Relaxed point defects in Pt2OS (P-4m2)

Each is one defect in a periodic cell, named by the atoms that it adds and removes. Nearby atoms may have rearranged, and its site needn't be the most stable one. Unless it was free, the lattice is the bulk crystal's, which may come from another functional.

One S vacancy (O16Pt32S15, charge -2), relaxed in r2SCAN:
63
Lattice="6.5924 6.5924 -5.6933 6.5924 -6.5924 -5.6933 -6.5924 6.5924 -5.6933" pbc="T T T"
S 3.312 3.332 -14.245
S 3.356 6.65 -14.233
Pt 4.957 3.322 -12.78
Pt 8.228 3.321 -12.781
Pt 1.642 3.353 -12.768
Pt 1.673 6.587 -12.763
Pt 5.012 6.727 -12.796
Pt 1.642 9.881 -12.77
O 0 0.009 -11.376
O 3.274 0.047 -11.394
O 9.911 0.048 -11.394
O 3.296 3.344 -11.405
O 6.593 3.314 -11.407
O 0.001 6.508 -11.385
O 3.318 6.599 -11.403
Pt 6.592 4.974 -10.052
Pt 0.001 11.577 -10.099
Pt 3.288 1.692 -10.038
Pt 6.593 1.665 -10.039
Pt 9.896 1.692 -10.038
Pt -0.001 4.78 -10.032
Pt 3.299 4.981 -10.032
Pt 0.002 8.179 -10.033
Pt 3.285 8.273 -10.037
Pt 0.001 0.684 -9.079
S 3.282 -3.26 -8.551
S 6.593 -3.262 -8.553
S 0.001 3.053 -8.553
S 6.592 3.316 -8.564
S 0 6.499 -8.555
S 0 9.935 -8.605
S 6.592 0.015 -8.54
S 3.237 0.057 -8.539
S 3.286 3.335 -8.548
S 3.304 6.625 -8.544
Pt 4.951 -3.241 -7.075
Pt 4.921 -0.005 -7.069
Pt 1.581 0.134 -7.103
Pt -1.647 3.298 -7.063
Pt 1.648 3.299 -7.062
Pt 4.95 3.29 -7.077
Pt -4.96 6.621 -7.057
Pt -1.652 6.595 -7.067
Pt 1.652 6.596 -7.067
Pt 4.96 6.622 -7.057
O 6.593 -3.236 -5.777
O 3.296 -3.249 -5.712
O 3.275 0.007 -5.709
O 0 0.075 -5.747
O 6.592 3.19 -5.735
O -3.323 3.33 -5.701
O 0 3.314 -5.702
O 3.324 3.331 -5.701
O 0 6.607 -5.708
Pt 3.293 -1.611 -4.339
Pt 0.001 1.676 -4.339
Pt 3.309 1.68 -4.344
Pt -3.356 4.988 -4.331
Pt 0 4.965 -4.343
Pt 3.356 4.988 -4.331
S 3.306 -3.257 -2.855
S 0 0.023 -2.857
S 3.288 0.033 -2.851

One Pt vacancy (O16Pt31S16, charge -2), loosely relaxed in r2SCAN:
63
Lattice="6.5924 6.5924 -5.6933 6.5924 -6.5924 -5.6933 -6.5924 6.5924 -5.6933" pbc="T T T"
S 3.299 3.285 -14.22
S 6.593 3.324 -14.223
S 9.886 3.286 -14.221
S 3.312 6.584 -14.229
Pt 1.629 3.336 -12.753
Pt 1.65 6.597 -12.752
Pt 4.958 6.57 -12.759
Pt 1.65 9.883 -12.752
Pt 4.942 3.299 -12.737
Pt 8.244 3.297 -12.737
O 3.273 -0.008 -11.378
O 6.592 0.006 -11.378
O 3.274 3.303 -11.378
O 6.593 3.287 -11.379
O 3.274 6.591 -11.382
O 6.592 6.582 -11.393
O 3.276 9.886 -11.382
Pt 3.273 1.647 -10.017
Pt 6.592 1.646 -10.018
Pt 9.912 1.646 -10.017
Pt -0.001 4.909 -10.021
Pt 3.271 4.95 -10.014
Pt 6.592 4.938 -10.027
Pt -0.001 8.238 -10.003
Pt 3.265 8.238 -10.019
Pt -0.001 11.569 -10.021
S -0.001 0.102 -8.592
S 0.001 3.189 -8.594
S 3.279 -0.008 -8.536
S 6.592 -0.001 -8.537
S -3.28 3.299 -8.535
S 3.279 3.299 -8.535
S 6.592 3.293 -8.536
S -3.293 6.599 -8.526
S 0 6.561 -8.528
S 3.293 6.6 -8.526
S 6.592 6.578 -8.548
Pt 4.964 -3.259 -7.06
Pt 1.633 -0.022 -7.065
Pt 4.941 0.003 -7.059
Pt -1.634 3.318 -7.066
Pt 1.634 3.319 -7.065
Pt 4.942 3.288 -7.058
Pt 4.964 6.55 -7.059
Pt -4.964 6.553 -7.06
Pt -1.652 6.588 -7.043
Pt 1.651 6.589 -7.043
O 6.593 -3.14 -5.77
O 6.592 6.435 -5.768
O 3.319 -3.291 -5.685
O 3.317 -0.002 -5.688
O 6.591 0.022 -5.696
O -0.001 3.302 -5.699
O 3.317 3.293 -5.688
O 6.592 3.271 -5.696
O 3.319 6.583 -5.685
Pt 3.32 -1.644 -4.321
Pt -0.002 1.646 -4.33
Pt 3.325 1.645 -4.326
Pt -3.322 4.935 -4.322
Pt -0.001 4.946 -4.334
Pt 3.32 4.935 -4.321
S 0.001 3.306 -2.855

One interstitial Pt atom (O16Pt33S16, charge +2), loosely relaxed in r2SCAN:
65
Lattice="6.5924 6.5924 -5.6933 6.5924 -6.5924 -5.6933 -6.5924 6.5924 -5.6933" pbc="T T T"
S 6.515 6.581 -14.23
Pt 4.96 3.316 -12.775
Pt 8.242 3.279 -12.771
Pt 4.911 6.581 -12.756
Pt 1.66 9.966 -12.767
Pt 1.648 3.249 -12.717
Pt 1.659 6.623 -12.744
O 6.588 0.024 -11.392
O 6.607 3.245 -11.413
O 3.422 3.336 -11.365
O 9.892 3.292 -11.407
O 0.054 6.593 -11.371
O 3.279 6.613 -11.399
O 0.027 9.911 -11.398
O 3.706 0.067 -11.197
Pt 1.779 0.757 -10.766
Pt 6.513 4.931 -10.139
Pt 3.263 8.279 -10.055
Pt 3.422 -1.632 -9.97
Pt -0.363 1.696 -9.996
Pt 6.6 1.653 -10.001
Pt 9.902 1.659 -10.033
Pt 0.012 4.953 -10.035
Pt 3.28 4.981 -10.035
Pt 0.024 8.252 -10.04
Pt -0.056 11.522 -10.02
Pt 3.802 1.742 -9.883
S 6.415 6.592 -8.757
S -0.008 6.61 -8.576
S 3.212 6.64 -8.588
S 0.008 9.881 -8.556
S 3.283 9.888 -8.553
S 6.602 -3.296 -8.536
S 9.87 -3.29 -8.525
S 3.401 0.002 -8.46
S 6.609 -0.014 -8.504
S 9.866 -0.007 -8.546
S -0.025 3.345 -8.531
S 3.337 3.399 -8.498
S 6.585 3.353 -8.548
Pt 4.878 6.592 -7.16
Pt 4.929 -3.283 -7.082
Pt 1.646 0.075 -7.096
Pt 1.653 3.267 -7.081
Pt -1.648 3.352 -7.057
Pt -1.644 6.612 -7.092
Pt 1.616 6.636 -7.075
Pt 4.984 -0.018 -6.988
Pt 4.959 3.377 -7.028
O -0.012 0.033 -5.778
O 6.498 -3.275 -5.695
O 3.269 0.03 -5.706
O 0.026 3.344 -5.719
O 3.277 3.307 -5.697
O -3.282 3.359 -5.705
O 6.411 6.545 -5.698
O 3.287 6.606 -5.717
Pt 3.31 -1.638 -4.37
Pt -0.039 1.694 -4.406
Pt 3.266 1.665 -4.328
Pt 3.25 4.949 -4.332
Pt 0.045 4.961 -4.32
S 3.308 -3.258 -2.861
S 3.271 -0.011 -2.886
Pt 1.448 -0.198 -1.648

O in place of one Pt atom (O17Pt31S16, charge -2), loosely relaxed in r2SCAN:
64
Lattice="6.5924 6.5924 -5.6933 6.5924 -6.5924 -5.6933 -6.5924 6.5924 -5.6933" pbc="T T T"
S 6.62 6.527 -14.302
S 3.287 3.305 -14.21
S 6.585 3.257 -14.19
S 3.326 6.619 -14.241
Pt 1.665 6.628 -12.76
Pt 4.99 6.579 -12.794
Pt 1.637 9.875 -12.763
Pt 4.927 3.28 -12.723
Pt 8.244 3.285 -12.723
Pt 1.617 3.355 -12.74
O 3.254 0.002 -11.375
O 6.588 -0.003 -11.366
O 9.921 0.005 -11.378
O 3.262 3.334 -11.373
O 6.585 3.273 -11.379
O 3.295 6.631 -11.396
O 6.595 6.583 -11.399
O 3.235 9.901 -11.372
Pt 6.588 1.641 -10.018
Pt 3.262 1.678 -10.012
Pt 9.913 1.684 -10.016
Pt 6.585 4.932 -10.039
Pt -0.006 4.969 -10
Pt 3.269 4.987 -10.015
Pt -0.006 8.213 -9.994
Pt 3.248 8.265 -10.017
Pt -0.01 11.447 -10.022
O 0.101 1.097 -9.516
S 6.587 6.569 -8.565
S 3.293 -3.292 -8.517
S 6.586 -3.291 -8.531
S 3.28 0.017 -8.54
S 6.597 0.008 -8.53
S -3.279 3.344 -8.53
S -0.023 3.349 -8.509
S 3.255 3.339 -8.532
S 6.581 3.291 -8.549
S -3.297 6.64 -8.522
S -0.006 6.583 -8.501
S 3.285 6.636 -8.527
Pt 1.625 -0.043 -7.082
Pt 4.943 0.036 -7.063
Pt 4.931 3.286 -7.071
Pt -4.968 6.512 -7.076
Pt 4.953 6.514 -7.08
Pt 4.962 -3.236 -7.046
Pt -1.66 3.398 -7.023
Pt 1.631 3.393 -7.031
Pt -1.662 6.606 -7.029
Pt 1.65 6.607 -7.032
O 6.581 6.181 -5.867
O 6.587 -3.097 -5.754
O 3.318 -3.252 -5.68
O 3.314 0.039 -5.695
O 6.599 0.036 -5.72
O 6.581 3.22 -5.716
O -0.009 3.323 -5.67
O 3.33 3.31 -5.683
Pt 3.315 -1.601 -4.318
Pt -0.005 1.649 -4.328
Pt 3.328 1.676 -4.322
Pt -0.004 4.946 -4.311
Pt -3.326 4.956 -4.314
Pt 3.318 4.959 -4.317

O in place of one Pt atom (O17Pt31S16, charge -1, atomic moments summing to 0.9 μB), loosely relaxed in r2SCAN:
64
Lattice="6.5924 6.5924 -5.6933 6.5924 -6.5924 -5.6933 -6.5924 6.5924 -5.6933" pbc="T T T"
S 3.292 3.297 -14.216
S 6.588 3.29 -14.205
S 9.886 3.296 -14.217
Pt 1.628 3.351 -12.75
Pt 4.965 6.598 -12.786
Pt 1.637 9.891 -12.752
Pt 4.935 3.288 -12.733
Pt 8.241 3.287 -12.733
Pt 1.653 6.6 -12.747
O 3.273 -0.002 -11.38
O 6.588 0.001 -11.372
O 9.905 -0.002 -11.382
O 3.274 3.324 -11.378
O 6.588 3.272 -11.381
O -0.001 6.587 -11.38
O 3.292 6.613 -11.392
O 6.587 6.588 -11.401
O -0.005 9.858 -11.381
O 3.267 9.895 -11.385
Pt 6.59 1.641 -10.013
Pt 3.273 1.667 -10.019
Pt 9.901 1.669 -10.023
Pt -0.005 4.908 -10.029
Pt 6.586 4.931 -10.041
Pt 3.281 4.973 -10.019
Pt -0.002 8.224 -9.999
Pt 3.262 8.255 -10.019
Pt -0.009 11.519 -10.022
O 0.053 1.231 -9.465
S 0.007 0.013 -8.581
S 6.588 6.566 -8.561
S 6.587 -3.289 -8.54
S 3.29 0.012 -8.542
S 6.59 -0.002 -8.527
S 9.891 0.017 -8.547
S 3.291 3.322 -8.54
S 6.587 3.294 -8.542
S -0.006 3.383 -8.454
S -3.299 6.623 -8.525
S -0.004 6.576 -8.517
S 3.289 6.622 -8.528
Pt 4.956 -3.241 -7.056
Pt 1.626 -0.016 -7.082
Pt 4.938 0.011 -7.052
Pt 4.944 3.298 -7.058
Pt -4.965 6.528 -7.072
Pt 4.954 6.53 -7.075
Pt -1.666 3.336 -7.034
Pt 1.654 3.338 -7.033
Pt -1.657 6.6 -7.039
Pt 1.649 6.596 -7.039
O 6.589 -3.094 -5.782
O 6.584 6.264 -5.844
O 3.309 -3.265 -5.685
O 3.302 0.02 -5.694
O -0.006 3.307 -5.675
O 3.314 3.303 -5.691
Pt 3.307 -1.617 -4.323
Pt 0 1.644 -4.326
Pt 3.323 1.663 -4.323
Pt -3.312 4.95 -4.321
Pt -0.004 4.945 -4.322
Pt 3.306 4.951 -4.321
S 3.289 -3.27 -2.848

Pt in place of one O atom (O15Pt33S16, charge +2), loosely relaxed in r2SCAN:
64
Lattice="6.5924 6.5924 -5.6933 6.5924 -6.5924 -5.6933 -6.5924 6.5924 -5.6933" pbc="T T T"
Pt 1.677 3.324 -12.763
Pt 8.248 3.294 -12.758
Pt 4.977 3.374 -12.793
Pt 5.012 6.592 -12.847
Pt 1.678 9.862 -12.763
Pt 1.641 6.591 -12.744
O 3.355 6.591 -11.463
O 0.071 3.314 -11.421
O 3.358 3.29 -11.408
O 9.866 3.317 -11.391
O 6.594 3.355 -11.389
O 6.59 6.592 -11.376
O 0.071 9.872 -11.421
O 3.307 0.001 -11.321
Pt 11.733 0 -10.25
Pt 0.516 1.618 -10.135
Pt 9.674 1.666 -10.051
Pt -0.045 4.925 -10.055
Pt 3.299 4.941 -10.076
Pt 3.301 8.243 -10.076
Pt -0.046 8.261 -10.056
Pt 0.518 11.57 -10.137
Pt 3.354 1.667 -9.996
Pt 6.578 1.668 -10.038
Pt 6.58 4.979 -9.958
S 0.253 0 -8.599
S 9.81 0 -8.552
S 0.043 3.276 -8.573
S -0.155 6.594 -8.601
S 3.155 6.592 -8.644
S 0.042 9.911 -8.574
S 6.6 -3.311 -8.525
S 3.348 0 -8.496
S 6.583 0 -8.547
S 3.315 3.344 -8.529
S 6.601 3.31 -8.526
S 3.314 9.84 -8.529
S 6.502 6.592 -8.372
Pt 1.485 6.593 -7.157
Pt -1.614 3.218 -7.099
Pt 1.657 3.296 -7.064
Pt -1.749 6.593 -7.061
Pt 4.716 6.591 -7.08
Pt 4.961 -3.324 -7.045
Pt 1.716 -0.001 -7.001
Pt 4.974 0 -7.034
Pt 4.963 3.323 -7.045
Pt -5.076 6.59 -6.793
O 6.582 0 -5.688
O 0.002 3.237 -5.695
O -3.234 3.302 -5.715
O 3.275 3.275 -5.698
O -0.075 6.593 -5.719
O 2.966 6.594 -5.733
O 3.346 0 -5.643
Pt 3.08 4.927 -4.357
Pt 3.283 -1.644 -4.306
Pt -0.013 1.613 -4.264
Pt 3.281 1.645 -4.307
Pt -3.237 4.925 -4.302
Pt -0.015 4.923 -4.345
S 3.305 -3.296 -2.854
S 3.304 3.297 -2.854
S 3.165 0.001 -2.801

Pt in place of one O atom (O15Pt33S16, charge +1, atomic moments summing to 1 μB), loosely relaxed in r2SCAN:
64
Lattice="6.5924 6.5924 -5.6933 6.5924 -6.5924 -5.6933 -6.5924 6.5924 -5.6933" pbc="T T T"
Pt 5.021 6.593 -12.859
Pt 1.677 3.322 -12.76
Pt 8.245 3.283 -12.754
Pt 4.976 3.362 -12.786
Pt 1.65 6.592 -12.752
Pt 1.678 9.863 -12.76
O 3.362 6.591 -11.467
O 0.069 3.326 -11.421
O 3.355 3.287 -11.403
O 6.594 3.353 -11.387
O 0.068 9.86 -11.422
O 3.307 0 -11.322
Pt 11.744 0 -10.27
Pt 0.514 1.638 -10.138
Pt 3.297 4.94 -10.076
Pt 3.298 8.243 -10.076
Pt 0.517 11.552 -10.141
Pt 3.359 1.664 -9.991
Pt 6.574 1.669 -10.037
Pt 9.676 1.676 -10.047
Pt -0.048 4.935 -10.05
Pt 6.581 4.982 -9.953
Pt -0.048 8.254 -10.05
S 0.257 0.001 -8.625
S 6.588 0 -8.551
S 9.821 0 -8.565
S 0.041 3.285 -8.572
S -0.158 6.594 -8.597
S 3.151 6.592 -8.647
S 0.039 9.905 -8.573
S 6.599 -3.309 -8.524
S 3.352 0 -8.497
S -3.286 3.299 -8.544
S 3.313 3.342 -8.528
S 6.601 3.309 -8.525
S 3.312 9.841 -8.527
S -3.287 9.885 -8.544
S 6.497 6.591 -8.365
Pt 1.482 6.593 -7.154
Pt -1.615 3.231 -7.092
Pt 1.654 3.309 -7.06
Pt -1.751 6.592 -7.059
Pt 4.707 6.591 -7.078
Pt 4.961 -3.325 -7.043
Pt 1.713 0 -7.01
Pt 4.978 0.001 -7.035
Pt 4.962 3.325 -7.044
Pt -5.076 6.587 -6.794
O 3.276 -3.27 -5.697
O 0 0 -5.685
O 6.589 0.001 -5.694
O 0.002 3.239 -5.692
O -3.237 3.305 -5.71
O 3.278 3.27 -5.697
O -0.078 6.592 -5.719
O 2.965 6.593 -5.734
O 3.345 0 -5.645
Pt 3.082 4.916 -4.354
Pt 3.279 -1.642 -4.304
Pt -0.011 1.611 -4.26
Pt 3.278 1.642 -4.305
Pt -3.232 4.927 -4.298
Pt -0.019 4.923 -4.343
S 3.162 0.001 -2.8

Pt in place of one S atom (O16Pt33S15, charge -2), loosely relaxed in r2SCAN:
64
Lattice="6.5924 6.5924 -5.6933 6.5924 -6.5924 -5.6933 -6.5924 6.5924 -5.6933" pbc="T T T"
Pt 6.55 6.59 -14.257
S 9.85 3.313 -14.246
S 3.33 6.593 -14.158
Pt 4.94 3.342 -12.782
Pt 8.21 3.332 -12.781
Pt 1.636 3.373 -12.788
Pt 1.634 9.817 -12.788
Pt 4.882 6.595 -12.52
O 9.895 -0.001 -11.382
O 3.268 3.313 -11.404
O 6.575 3.318 -11.411
O 3.267 9.874 -11.403
O 3.079 6.593 -11.309
O 6.574 6.591 -11.297
Pt -0.003 1.7 -10.277
Pt -0.007 11.485 -10.281
Pt 6.571 1.644 -10.066
Pt 3.227 1.635 -10.016
Pt 9.919 1.633 -10.012
Pt 3.203 4.941 -10.009
Pt 6.574 4.932 -10.009
Pt -0.02 4.983 -10.02
Pt -0.026 8.2 -10.02
Pt 3.197 8.245 -10.009
S 6.573 -3.259 -8.57
S 9.89 -3.281 -8.552
S 6.565 -0.001 -8.588
S -0.017 3.244 -8.628
S 3.256 3.281 -8.552
S 6.571 3.257 -8.57
S 9.888 3.28 -8.552
S 6.571 6.591 -8.552
S -0.015 9.94 -8.629
S 3.207 0.001 -8.476
S -3.274 6.591 -8.537
S -0.02 6.592 -8.504
S 3.236 6.594 -8.53
Pt 4.918 -3.224 -7.095
Pt 4.941 -0.001 -7.082
Pt 8.182 0.002 -7.076
Pt 4.916 3.221 -7.095
Pt -1.654 3.255 -7.088
Pt 1.616 3.255 -7.086
Pt -4.951 6.596 -7.101
Pt 4.913 6.591 -7.093
Pt -1.668 6.593 -7.037
Pt 1.627 6.589 -7.034
Pt 1.653 -0.001 -6.847
O 6.573 -3.091 -5.795
O 6.572 3.088 -5.795
O 6.579 6.593 -5.814
O 3.286 -3.286 -5.709
O 6.561 0 -5.709
O -0.02 3.273 -5.718
O 3.285 3.285 -5.708
O -3.344 6.592 -5.694
O -0.023 6.591 -5.705
O 3.44 -0.001 -5.628
Pt -0.024 4.946 -4.372
Pt 3.347 -1.654 -4.32
Pt -0.023 1.659 -4.315
Pt 3.343 1.653 -4.319
Pt -3.369 4.958 -4.322
Pt 3.325 4.959 -4.316
